Relaxed structures from a DFT study of gaseous BF3(SMe2); name: (dimethyl sulfide)trifluoroboron

They can include metastable forms and fragments. An ion may have rearranged or come apart. Learned potentials proposed many of the starting structures.

The neutral form of BF3(SMe2) (1 B, 2 C, 3 F, 6 H and 1 S atoms, singlet), relaxed in ωB97X-D3(BJ):
13
pbc="F F F"
B -1.575 -0.106 -0.868
F -0.672 -0.328 -1.871
F -2.242 1.077 -0.945
F -2.308 -1.193 -0.504
C 0.681 -1.291 0.759
S -0.321 0.191 0.847
C 0.805 1.417 0.186
H 0.035 -2.13 1.049
H 1.525 -1.215 1.458
H 1.035 -1.44 -0.27
H 1.643 1.57 0.879
H 0.234 2.349 0.083
H 1.163 1.097 -0.802

The cation of BF3(SMe2) (1 B, 2 C, 3 F, 6 H and 1 S atoms, charge +1, doublet), relaxed in ωB97X-D3(BJ):
13
pbc="F F F"
B -1.634 -1.307 -2.121
F -0.953 -0.701 -1.133
F -2.38 -0.573 -2.902
F -1.517 -2.601 -2.255
C 1.129 -0.673 1.373
S -0.223 0.452 1.524
C 0.273 1.82 0.524
H 0.9 -1.561 1.977
H 2.048 -0.18 1.732
H 1.243 -0.942 0.31
H 1.228 2.217 0.905
H -0.517 2.582 0.578
H 0.404 1.466 -0.512

The anion of BF3(SMe2) (1 B, 2 C, 3 F, 6 H and 1 S atoms, charge -1, doublet), relaxed in ωB97X-D3(BJ):
13
pbc="F F F"
B -1.538 1.137 -0.476
F -0.372 1.197 -1.275
F -1.907 2.424 -0.057
F -2.567 0.547 -1.234
C -0.744 -1.482 0.32
S -1.189 0.072 1.128
C 2.568 0.385 0.276
H -1.556 -1.822 -0.34
H -0.565 -2.251 1.088
H 0.171 -1.367 -0.281
H 2.492 -0.102 1.252
H 3.548 0.507 -0.194
H 1.658 0.754 -0.206

The neutral form of BF2(SMe2) (1 B, 2 C, 2 F, 6 H and 1 S atoms, doublet), relaxed in ωB97X-D3(BJ):
12
pbc="F F F"
B -1.654 0.592 0.566
F -2.019 1.838 0.159
F -1.995 0.259 1.841
C 0.622 0.652 -1.292
S 0.436 0.529 0.485
C 0.64 -1.232 0.738
H 1.643 0.397 -1.574
H 0.411 1.687 -1.562
H -0.102 -0.005 -1.775
H 1.661 -1.523 0.494
H -0.085 -1.769 0.127
H 0.441 -1.426 1.792

The cation of BF2(SMe2) (1 B, 2 C, 2 F, 6 H and 1 S atoms, charge +1, singlet), relaxed in ωB97X-D3(BJ):
12
pbc="F F F"
B 0.85 -0.963 1.258
F 0.064 -1.652 2.024
F 2.085 -1.252 0.987
C 0.919 0.636 -1.138
S 0.155 0.625 0.495
C -1.574 0.205 0.206
H 1.993 0.736 -0.983
H 0.537 1.513 -1.659
H 0.684 -0.279 -1.68
H -2.03 0.054 1.184
H -1.657 -0.69 -0.409
H -2.027 1.066 -0.285

The anion of BF2(SMe2) (1 B, 2 C, 2 F, 6 H and 1 S atoms, charge -1, singlet), relaxed in ωB97X-D3(BJ):
12
pbc="F F F"
B -2.617 0.455 -0.217
F -3.266 1.484 -0.892
F -3.624 -0.249 0.435
C 1.292 0.638 -0.984
S 2.021 0.274 0.624
C 0.86 -1 1.152
H 1.496 -0.167 -1.695
H 1.741 1.563 -1.352
H 0.21 0.761 -0.87
H 1.026 -1.931 0.604
H -0.162 -0.65 0.978
H 1.022 -1.178 2.217
